Relaxed point defects in Mg11V10O21 (C2/m)

Each is one defect in a periodic cell, named by the atoms that it adds and removes. Nearby atoms may have rearranged, and its site needn't be the most stable one. Unless it was free, the lattice is the bulk crystal's, which may come from another functional.

One Mg vacancy (Mg43O84V40, net moment 0.4 μB), relaxed in r2SCAN:
167
Lattice="0 -8.5417 0 -9.4306 -17.0834 0.035 2.9021 0 -20.0348" pbc="T T T"
Mg -1.82 -14.948 -20.011
O -1.821 -12.813 -20.013
Mg -1.82 -10.677 -20.011
Mg 2.896 -8.542 -20.03
O 2.895 -6.405 -20.03
Mg 2.896 -4.271 -20.028
O 2.895 -2.136 -20.03
O -4.671 -21.354 -19.1
Mg -4.657 -19.218 -19.051
O -4.673 -17.083 -19.101
Mg -4.657 -14.949 -19.051
Mg 0.058 -12.813 -19.068
O 0.044 -10.68 -19.12
Mg 0.055 -8.542 -19.077
O 0.044 -6.404 -19.12
O 1.909 -8.542 -18.153
V -2.754 -17.083 -18.077
O -2.809 -14.948 -18.121
V -2.754 -12.813 -18.078
O -2.809 -10.677 -18.121
V 1.959 -6.404 -18.096
O 1.909 -4.271 -18.14
V 1.959 -2.137 -18.096
V -5.586 -17.083 -17.151
V -0.869 -10.673 -17.167
O -0.829 -8.542 -17.166
V -0.869 -6.411 -17.167
V -5.582 -21.354 -17.149
O -5.538 -19.219 -17.114
O -5.538 -14.947 -17.114
O -0.827 -12.813 -17.133
Mg -3.701 -19.211 -16.178
O -3.664 -17.083 -16.16
Mg -3.701 -14.956 -16.178
O -3.66 -12.813 -16.155
O 1.043 -10.691 -16.172
Mg 1.004 -8.542 -16.236
O 1.043 -6.392 -16.172
Mg 1.001 -4.271 -16.192
O -6.584 -21.354 -15.252
O -6.607 -17.083 -15.271
O -1.863 -14.949 -15.266
O -1.863 -10.676 -15.266
Mg -6.549 -23.495 -15.223
Mg -6.549 -19.213 -15.223
Mg -1.817 -12.813 -15.225
Mg -1.81 -8.542 -15.153
O 0.073 -8.542 -14.451
O -4.701 -19.217 -14.304
V -4.696 -17.083 -14.293
O -4.701 -14.949 -14.304
V -4.662 -12.813 -14.277
V 0.035 -10.629 -14.254
V 0.035 -6.454 -14.254
O 0.026 -4.271 -14.33
O -2.853 -17.083 -13.378
V 1.871 -8.542 -13.353
O -7.447 -23.494 -13.299
V -7.492 -21.354 -13.309
O -7.447 -19.214 -13.299
V -2.719 -14.985 -13.312
O -2.741 -12.813 -13.32
V -2.719 -10.64 -13.312
Mg -5.605 -19.203 -12.373
Mg -5.605 -14.964 -12.373
Mg -0.876 -12.813 -12.386
O -0.847 -10.807 -12.367
O -0.847 -6.277 -12.367
O -5.557 -21.354 -12.348
O -5.566 -17.083 -12.349
Mg -3.636 -17.083 -11.474
O -3.76 -14.951 -11.457
O -3.76 -10.674 -11.457
Mg 0.95 -6.482 -11.473
O 0.976 -4.271 -11.458
Mg 0.95 -2.059 -11.473
Mg -3.708 -12.813 -11.438
O 1.077 -8.542 -11.41
V -6.561 -21.354 -10.474
O -6.598 -19.22 -10.491
V -6.513 -17.083 -10.453
O -6.598 -14.947 -10.491
O -1.888 -12.813 -10.494
V -1.821 -10.63 -10.527
V -1.821 -6.453 -10.527
O -1.944 -8.542 -10.38
V 0.007 -8.542 -9.606
V 0.046 -4.271 -9.558
V -4.668 -19.21 -9.528
O -4.622 -17.083 -9.463
V -4.668 -14.956 -9.528
O -4.629 -12.813 -9.501
O 0.082 -10.673 -9.52
O 0.082 -6.411 -9.52
Mg -7.513 -23.498 -8.575
Mg -7.513 -19.211 -8.575
O -2.743 -14.936 -8.558
Mg -2.786 -12.813 -8.595
O -2.743 -10.689 -8.558
Mg -2.803 -8.542 -8.557
O -7.464 -21.354 -8.537
O -7.469 -17.083 -8.539
O -0.951 -8.542 -7.652
O -0.954 -4.271 -7.66
O -5.678 -19.221 -7.64
Mg -5.633 -17.083 -7.612
O -5.678 -14.946 -7.64
Mg -5.63 -12.813 -7.622
Mg -0.915 -10.673 -7.643
Mg -0.915 -6.411 -7.643
O -3.801 -17.083 -6.675
V -3.75 -14.946 -6.669
O -3.8 -12.813 -6.691
V -3.75 -10.679 -6.669
V 0.966 -8.542 -6.682
O 0.915 -6.406 -6.71
V 0.964 -4.271 -6.684
O 0.915 -2.136 -6.71
O -6.539 -21.354 -5.676
V -6.588 -19.219 -5.709
O -6.538 -17.083 -5.674
V -6.588 -14.948 -5.709
V -1.871 -12.813 -5.729
O -1.825 -10.677 -5.693
V -1.868 -8.542 -5.725
O -1.825 -6.406 -5.693
Mg -4.709 -17.083 -4.752
Mg -4.71 -12.813 -4.755
Mg 0.006 -6.406 -4.773
Mg 0.006 -2.136 -4.773
O -4.665 -14.947 -4.724
O -4.665 -10.678 -4.724
O 0.052 -8.542 -4.74
O 0.05 -4.271 -4.741
Mg -7.546 -21.354 -3.787
O -7.589 -19.219 -3.82
Mg -7.545 -17.083 -3.787
O -7.589 -14.948 -3.82
O -2.872 -12.813 -3.839
Mg -2.83 -10.678 -3.805
O -2.872 -8.542 -3.837
Mg -2.83 -6.406 -3.805
O -5.716 -17.083 -2.863
O -5.716 -12.813 -2.863
O -1.001 -10.677 -2.881
O -1.001 -6.406 -2.881
V -5.67 -19.219 -2.821
V -5.67 -14.948 -2.821
V -0.954 -8.542 -2.839
V -0.954 -4.271 -2.838
V -8.503 -23.49 -1.891
O -8.446 -21.354 -1.853
V -8.503 -19.219 -1.891
O -8.446 -17.083 -1.853
O -3.731 -14.948 -1.871
V -3.788 -12.813 -1.909
O -3.731 -10.677 -1.871
V -3.788 -8.542 -1.91
O -6.586 -19.219 -0.873
Mg -6.6 -17.083 -0.917
O -6.586 -14.947 -0.873
Mg -6.6 -12.813 -0.917
Mg -1.884 -10.678 -0.936
O -1.87 -8.542 -0.894
Mg -1.884 -6.405 -0.936
O -1.87 -4.271 -0.892
O -4.724 -17.083 0.018
